Relaxed surfaces of MoTi5C2N2B4 (R-3m)

Miller indices refer to the conventional cell with roughly a = 3.0 Å, c = 49.2 Å. A slab's termination, or an adsorbate's site, needn't be the most stable one. Unless it was free, the lattice is the bulk crystal's, which may come from another functional.

A (0 1 -1 14) slab (20 B, 10 C, 5 Mo, 10 N and 25 Ti atoms), relaxed in r2SCAN:
70
Lattice="3.017 0 0 0 20.4903 0 0 0 23.9518" pbc="T T F"
B 0 8.052 7.45
B 1.509 3.832 7.577
C 0 14.317 7.581
Ti 1.509 9.771 7.738
N 0 11.259 7.676
Ti 0 5.558 7.808
Ti 1.509 12.804 7.77
C 0 17.398 7.773
B 1.509 7.39 7.882
Mo 1.509 15.828 7.912
N 0 20.407 7.881
Ti 1.509 18.871 7.979
Ti 1.509 1.342 8.055
B 0 3.231 8.078
B 1.509 6.372 9.415
B 0 2.247 9.62
Ti 0 8.157 9.754
N 1.509 9.708 9.782
Ti 0 11.208 9.809
C 1.509 12.726 9.799
Mo 0 14.296 9.846
Ti 1.509 4.027 9.899
C 1.509 15.851 9.911
Ti 0 17.344 10.006
N 1.509 18.829 9.975
B 0 5.811 10.098
Ti 0 20.381 10.066
B 1.509 1.679 10.295
B 0 4.815 11.545
B 1.509 0.688 11.744
Ti 1.509 6.606 11.806
N 0 8.155 11.856
Ti 1.509 9.668 11.915
C 0 11.17 11.93
Ti 0 2.471 11.976
Mo 1.509 12.716 11.976
C 0 14.263 12.022
Ti 1.509 15.764 12.037
N 0 17.278 12.096
Ti 1.509 18.827 12.146
B 1.509 4.254 12.208
B 0 0.127 12.407
B 1.509 3.263 13.657
Ti 0 5.052 13.886
Ti 0 8.088 13.945
B 0 19.621 13.854
N 1.509 6.603 13.976
C 1.509 9.581 14.041
Ti 1.509 0.915 14.053
Mo 0 11.136 14.106
Ti 0 14.224 14.142
C 1.509 12.707 14.153
N 1.509 15.725 14.17
Ti 0 17.276 14.198
B 0 2.695 14.331
B 1.509 19.061 14.537
B 0 1.712 15.874
Ti 1.509 3.6 15.897
Ti 1.509 6.561 15.973
Mo 1.509 9.604 16.04
N 0 5.025 16.071
B 1.509 18.043 16.069
Ti 0 19.875 16.144
C 0 8.035 16.179
Ti 1.509 12.628 16.181
Ti 1.509 15.662 16.214
N 0 14.174 16.276
B 1.509 1.11 16.375
C 0 11.115 16.37
B 0 17.38 16.501

A (0 1 -1 11) slab (20 B, 10 C, 5 Mo, 10 N and 25 Ti atoms), relaxed in r2SCAN with the first 28 atoms held:
70
Lattice="3.017 0 0 1.5085 19.0516 0 0 0 26.0434" pbc="T T F"
Ti 3.017 0.985 11.235
B 3.017 18.229 11.191
B 1.509 2.794 11.28
Ti 3.017 15.927 11.867
B 1.509 17.747 11.918
N 1.509 14.392 11.982
Ti 3.017 12.896 12.119
C 1.509 11.412 12.263
Mo 3.017 9.854 12.365
C 1.509 8.297 12.466
Ti 3.017 6.813 12.61
N 1.509 5.316 12.747
B 1.509 1.962 12.811
Ti 3.017 3.782 12.862
B 1.509 16.915 13.45
B 3.017 1.48 13.538
Ti 3.017 18.723 13.494
Ti 1.509 14.613 14.125
N 3.017 13.078 14.24
B 3.017 16.433 14.177
Ti 1.509 11.582 14.377
C 3.017 10.098 14.522
Mo 1.509 8.54 14.623
C 3.017 6.983 14.724
Ti 1.509 5.499 14.869
N 3.017 4.003 15.006
B 3.017 0.648 15.069
Ti 1.509 2.468 15.121
N 1.508 17.012 7.435
Ti 3.017 18.322 7.509
C 1.508 14.013 7.666
Ti 3.017 15.441 7.726
C 1.508 10.948 7.84
Mo 3.017 12.483 8.001
N 1.508 7.923 8.239
Ti 3.017 9.475 8.177
B 1.509 4.71 8.379
Ti 3.017 6.461 8.469
B 3.017 0.502 8.884
B 3.017 4.106 8.881
Ti 1.508 2.344 9.019
B 1.508 0.036 9.645
Ti 1.508 17.249 9.635
N 3.017 15.681 9.713
Ti 1.508 14.218 9.913
C 3.017 12.724 9.986
Mo 1.509 11.176 10.103
C 3.017 9.619 10.202
Ti 1.508 8.122 10.369
B 3.017 3.277 10.538
N 3.017 6.621 10.501
Ti 1.509 5.08 10.651
B 3.017 15.611 15.727
Ti 1.508 17.421 15.733
B 1.509 0.182 15.804
Ti 3.017 13.208 16.384
N 1.509 11.74 16.457
B 1.509 15.137 16.484
Ti 3.017 10.215 16.554
Mo 3.017 7.223 16.725
C 1.509 8.75 16.892
Ti 3.017 4.195 17.011
C 1.508 5.687 17.052
Ti 3.017 1.263 17.261
N 1.509 2.701 17.287
B 3.017 18.484 17.45
Ti 3.017 16.274 17.973
B 1.509 17.971 18.02
B 1.508 14.331 18.114
B 3.017 14.063 18.513
